Relaxed structures from a DFT study of RuCp2 adsorbed on bare Cu(100)

They can include metastable forms and reference structures, such as a clean host or a free molecule. Learned potentials proposed many of the starting structures, and made any amorphous part.

A slab (C10Cu64H10Ru), relaxed in r2SCAN+rVV10 with the first 32 atoms held:
85
Lattice="10.07 0 0 0 10.07 0 0 0 26" pbc="T T F"
Cu 1.259 1.259 5
Cu 3.776 1.259 5
Cu 6.294 1.259 5
Cu 8.811 1.259 5
Cu 1.259 3.776 5
Cu 3.776 3.776 5
Cu 6.294 3.776 5
Cu 8.811 3.776 5
Cu 1.259 6.294 5
Cu 3.776 6.294 5
Cu 6.294 6.294 5
Cu 8.811 6.294 5
Cu 1.259 8.811 5
Cu 3.776 8.811 5
Cu 6.294 8.811 5
Cu 8.811 8.811 5
Cu 0 0 6.78
Cu 2.518 0 6.78
Cu 5.035 0 6.78
Cu 7.553 0 6.78
Cu 0 2.518 6.78
Cu 2.518 2.518 6.78
Cu 5.035 2.518 6.78
Cu 7.553 2.518 6.78
Cu 0 5.035 6.78
Cu 2.518 5.035 6.78
Cu 5.035 5.035 6.78
Cu 7.553 5.035 6.78
Cu 0 7.553 6.78
Cu 2.518 7.553 6.78
Cu 5.035 7.553 6.78
Cu 7.553 7.553 6.78
Cu 1.259 1.252 8.567
Cu 3.778 1.261 8.577
Cu 6.293 1.267 8.583
Cu 8.81 1.261 8.576
Cu 1.259 3.776 8.565
Cu 3.784 3.776 8.583
Cu 6.295 3.776 8.599
Cu 8.804 3.776 8.584
Cu 1.259 6.301 8.567
Cu 3.778 6.292 8.577
Cu 6.293 6.286 8.583
Cu 8.81 6.293 8.575
Cu 1.259 8.812 8.576
Cu 3.77 8.811 8.568
Cu 6.293 8.811 8.565
Cu 8.818 8.812 8.567
Cu 2.519 0.002 10.312
Cu 10.068 0.002 10.312
Cu 0.013 2.516 10.302
Cu 2.506 2.517 10.302
Cu 5.02 2.503 10.334
Cu 7.569 2.501 10.333
Cu 0.013 5.037 10.301
Cu 2.506 5.036 10.302
Cu 5.02 5.05 10.332
Cu 7.569 5.053 10.33
Cu 2.519 7.551 10.313
Cu 5.034 7.564 10.303
Cu 7.554 7.565 10.301
Cu 10.068 7.551 10.313
Cu 5.034 10.058 10.303
Cu 7.554 10.057 10.3
H 4.571 2.312 12.939
C 5.404 3.002 12.933
C 5.314 4.435 12.948
H 7.192 1.641 12.97
C 6.796 2.646 12.955
C 7.563 3.858 12.984
H 8.641 3.926 13.008
H 4.4 5.012 12.962
C 6.648 4.964 12.979
H 6.914 6.01 13.005
Ru 6.313 3.76 14.766
H 4.459 2.346 16.525
H 7.043 1.575 16.559
C 6.685 2.592 16.568
C 5.316 3.001 16.55
C 7.497 3.768 16.594
H 8.575 3.793 16.61
C 5.282 4.429 16.566
C 6.629 4.903 16.593
H 4.394 5.042 16.555
H 6.938 5.936 16.608

A slab (C10Cu64H10Ru), relaxed in rev-vdW-DF2 with the first 32 atoms held:
85
Lattice="10.204 0 0 0 10.204 0 0 0 26.3458" pbc="T T F"
Cu 1.276 1.276 5.066
Cu 3.826 1.276 5.066
Cu 6.378 1.276 5.066
Cu 8.928 1.276 5.066
Cu 1.276 3.826 5.066
Cu 3.826 3.826 5.066
Cu 6.378 3.826 5.066
Cu 8.928 3.826 5.066
Cu 1.276 6.378 5.066
Cu 3.826 6.378 5.066
Cu 6.378 6.378 5.066
Cu 8.928 6.378 5.066
Cu 1.276 8.928 5.066
Cu 3.826 8.928 5.066
Cu 6.378 8.928 5.066
Cu 8.928 8.928 5.066
Cu 0 0 6.87
Cu 2.551 0 6.87
Cu 5.102 0 6.87
Cu 7.653 0 6.87
Cu 0 2.551 6.87
Cu 2.551 2.551 6.87
Cu 5.102 2.551 6.87
Cu 7.653 2.551 6.87
Cu 0 5.102 6.87
Cu 2.551 5.102 6.87
Cu 5.102 5.102 6.87
Cu 7.653 5.102 6.87
Cu 0 7.653 6.87
Cu 2.551 7.653 6.87
Cu 5.102 7.653 6.87
Cu 7.653 7.653 6.87
Cu 1.276 1.271 8.679
Cu 3.827 1.276 8.686
Cu 6.377 1.28 8.689
Cu 8.929 1.276 8.685
Cu 1.276 3.827 8.678
Cu 3.831 3.826 8.689
Cu 6.378 3.827 8.7
Cu 8.925 3.826 8.69
Cu 1.276 6.383 8.679
Cu 3.827 6.378 8.685
Cu 6.377 6.374 8.689
Cu 8.929 6.378 8.684
Cu 1.276 8.929 8.686
Cu 3.822 8.929 8.68
Cu 6.377 8.929 8.678
Cu 8.934 8.929 8.679
Cu 2.552 0.002 10.447
Cu 10.203 0.002 10.447
Cu 0.008 2.55 10.44
Cu 2.543 2.551 10.44
Cu 0.009 5.104 10.439
Cu 2.542 5.103 10.439
Cu 2.552 7.652 10.447
Cu 5.101 7.661 10.44
Cu 7.654 7.662 10.438
Cu 10.203 7.652 10.448
Cu 5.102 10.196 10.44
Cu 7.654 10.195 10.438
Cu 5.092 2.541 10.454
Cu 7.664 2.539 10.452
Cu 5.091 5.112 10.453
Cu 7.665 5.114 10.451
H 7.322 1.718 13.234
H 4.673 2.325 13.206
C 6.897 2.719 13.226
C 5.494 3.04 13.206
C 7.635 3.954 13.249
C 5.365 4.474 13.215
H 4.431 5.032 13.219
C 6.689 5.039 13.242
H 8.719 4.05 13.263
H 6.93 6.099 13.255
Ru 6.388 3.832 15.039
H 4.653 2.271 16.822
C 5.459 3 16.834
C 5.306 4.426 16.842
H 4.364 4.967 16.837
H 7.306 1.714 16.853
C 6.862 2.706 16.851
C 7.576 3.949 16.868
H 8.656 4.065 16.887
C 6.614 5.012 16.863
H 6.837 6.076 16.876

A slab (C10Cu64H10Ru), relaxed in vdW-DF2 with the first 32 atoms held:
85
Lattice="10.6168 0 0 0 10.6168 0 0 0 27.4118" pbc="T T F"
Cu 1.327 1.327 5.271
Cu 3.981 1.327 5.271
Cu 6.636 1.327 5.271
Cu 9.289 1.327 5.271
Cu 1.327 3.981 5.271
Cu 3.981 3.981 5.271
Cu 6.636 3.981 5.271
Cu 9.289 3.981 5.271
Cu 1.327 6.636 5.271
Cu 3.981 6.636 5.271
Cu 6.636 6.636 5.271
Cu 9.289 6.636 5.271
Cu 1.327 9.289 5.271
Cu 3.981 9.289 5.271
Cu 6.636 9.289 5.271
Cu 9.289 9.289 5.271
Cu 0 0 7.148
Cu 2.655 0 7.148
Cu 5.308 0 7.148
Cu 7.963 0 7.148
Cu 0 2.655 7.148
Cu 2.655 2.655 7.148
Cu 5.308 2.655 7.148
Cu 7.963 2.655 7.148
Cu 0 5.308 7.148
Cu 2.655 5.308 7.148
Cu 5.308 5.308 7.148
Cu 7.963 5.308 7.148
Cu 0 7.963 7.148
Cu 2.655 7.963 7.148
Cu 5.308 7.963 7.148
Cu 7.963 7.963 7.148
Cu 1.327 1.324 9.031
Cu 3.979 1.325 9.032
Cu 6.636 1.327 9.033
Cu 9.293 1.325 9.032
Cu 1.327 3.981 9.03
Cu 3.98 3.982 9.034
Cu 6.635 3.982 9.041
Cu 9.291 3.982 9.034
Cu 1.327 6.639 9.031
Cu 3.979 6.639 9.032
Cu 6.636 6.637 9.033
Cu 9.293 6.639 9.032
Cu 1.327 9.29 9.035
Cu 3.978 9.291 9.031
Cu 6.636 9.291 9.03
Cu 9.293 9.291 9.031
Cu 5.299 2.645 10.844
Cu 7.972 2.645 10.844
Cu 5.298 5.32 10.844
Cu 7.973 5.319 10.844
Cu 0 0.001 10.859
Cu 2.655 0.001 10.859
Cu 0.004 2.654 10.855
Cu 2.649 2.654 10.854
Cu 0.005 5.31 10.854
Cu 2.648 5.31 10.854
Cu 0 7.963 10.858
Cu 2.655 7.963 10.858
Cu 5.308 7.97 10.853
Cu 7.964 7.97 10.853
Cu 5.308 10.614 10.855
Cu 7.963 10.614 10.855
H 4.543 3.083 14.027
C 5.523 3.535 14.041
C 5.802 4.947 14.015
C 7.23 5.117 14.032
H 5.069 5.737 13.985
H 7.756 6.059 14.012
H 6.906 1.764 14.081
C 6.778 2.835 14.073
H 8.892 3.603 14.071
C 7.833 3.812 14.067
Ru 6.607 4.087 15.937
H 4.481 3.188 17.827
C 5.465 3.628 17.821
C 7.775 3.878 17.849
C 5.76 5.034 17.794
C 7.187 5.188 17.812
H 5.037 5.832 17.778
H 7.723 6.123 17.811
H 6.826 1.843 17.891
C 6.711 2.914 17.854
H 8.83 3.658 17.881
